Relaxed surfaces of Pt2GeGa (Pmn21)

Miller indices refer to the conventional cell with roughly a = 3.6 Å, b = 5.7 Å, c = 6.3 Å. A slab's termination, or an adsorbate's site, needn't be the most stable one. Unless it was free, the lattice is the bulk crystal's, which may come from another functional.

A (101) slab (6 Ga, 6 Ge and 12 Pt atoms), relaxed in RPBE with the first 14 atoms held:
24
Lattice="5.7195 0 0 0 7.3818 0 0 0 22.7805" pbc="T T F"
Ga 3.224 1.388 6.126
Ga 2.495 5.079 6.126
Pt 1.368 2.928 6.856
Pt 4.351 6.619 6.856
Pt 4.268 3.509 7.026
Pt 1.452 7.2 7.026
Ge 5.378 1.372 7.927
Ge 0.341 5.063 7.927
Ga 2.523 3.187 9.072
Ga 3.196 6.878 9.072
Pt 1.401 1.054 9.981
Pt 4.318 4.745 9.981
Pt 4.289 1.636 10.32
Pt 1.43 5.327 10.32
Ge 0.335 3.18 11.192
Ge 5.384 6.871 11.192
Ga 2.538 1.3 12.329
Ga 3.181 4.991 12.329
Pt 4.348 2.88 13.26
Pt 1.371 6.571 13.26
Pt 1.454 3.423 13.415
Pt 4.266 7.114 13.415
Ge 0.385 1.288 14.323
Ge 5.335 4.979 14.323

A (101) slab (6 Ga, 6 Ge and 12 Pt atoms), relaxed in RPBE with the first 14 atoms held:
24
Lattice="5.7195 0 0 0 7.3818 0 0 0 22.7805" pbc="T T F"
Ge 0.385 1.266 5.952
Ge 5.335 4.957 5.952
Pt 1.464 3.404 6.838
Pt 4.255 7.095 6.838
Pt 4.356 2.861 7.027
Pt 1.363 6.552 7.027
Ga 2.541 1.28 7.947
Ga 3.178 4.971 7.947
Ge 0.392 3.159 9.072
Ge 5.327 6.85 9.072
Pt 4.289 1.636 9.96
Pt 1.43 5.327 9.96
Pt 1.401 1.054 10.3
Pt 4.318 4.745 10.3
Ga 2.562 3.183 11.161
Ga 3.157 6.874 11.161
Ge 5.374 1.357 12.345
Ge 0.346 5.048 12.345
Pt 4.272 3.496 13.246
Pt 1.447 7.187 13.246
Pt 1.38 2.914 13.381
Pt 4.339 6.605 13.381
Ga 3.224 1.372 14.134
Ga 2.495 5.063 14.134

A (101) slab with CO added as an adsorbate (1 C, 6 Ga, 6 Ge, 1 O and 12 Pt atoms), relaxed in RPBE with the first 14 atoms held:
26
Lattice="5.7195 0 0 0 7.3818 0 0 0 22.7805" pbc="T T F"
Ga 3.224 1.388 6.126
Ga 2.495 5.079 6.126
Pt 1.368 2.928 6.856
Pt 4.351 6.619 6.856
Pt 4.268 3.509 7.026
Pt 1.452 7.2 7.026
Ge 5.378 1.372 7.927
Ge 0.341 5.063 7.927
Ga 2.523 3.187 9.072
Ga 3.196 6.878 9.072
Pt 1.401 1.054 9.981
Pt 4.318 4.745 9.981
Pt 4.289 1.636 10.32
Pt 1.43 5.327 10.32
Ge 5.356 6.865 11.158
Ge 0.38 3.178 11.314
Ga 2.435 1.355 12.327
Ga 3.11 4.969 12.291
Pt 4.331 2.841 13.17
Pt 1.262 6.574 13.189
Pt 4.141 7.126 13.325
Pt 1.432 3.483 13.729
Ge 0.216 1.199 14.348
Ge 5.062 5.006 14.381
C 2.007 3.717 15.549
O 2.325 3.793 16.658

A (101) slab with CO added as an adsorbate (1 C, 6 Ga, 6 Ge, 1 O and 12 Pt atoms), relaxed in RPBE with the first 14 atoms held:
26
Lattice="5.7195 0 0 0 7.3818 0 0 0 22.7805" pbc="T T F"
Ge 0.385 1.266 5.952
Ge 5.335 4.957 5.952
Pt 1.464 3.404 6.838
Pt 4.255 7.095 6.838
Pt 4.356 2.861 7.027
Pt 1.363 6.552 7.027
Ga 2.541 1.28 7.947
Ga 3.178 4.971 7.947
Ge 0.392 3.159 9.072
Ge 5.327 6.85 9.072
Pt 4.289 1.636 9.96
Pt 1.43 5.327 9.96
Pt 1.401 1.054 10.3
Pt 4.318 4.745 10.3
Ga 3.183 6.877 11.123
Ga 2.519 3.188 11.282
Ge 5.484 1.375 12.303
Ge 0.421 4.999 12.306
Pt 4.305 3.508 13.148
Pt 1.504 7.158 13.2
Pt 4.415 6.569 13.314
Pt 1.383 2.911 13.841
Ga 3.339 1.331 13.99
Ga 2.593 5.1 14.165
C 0.756 2.688 15.633
O 0.369 2.567 16.718
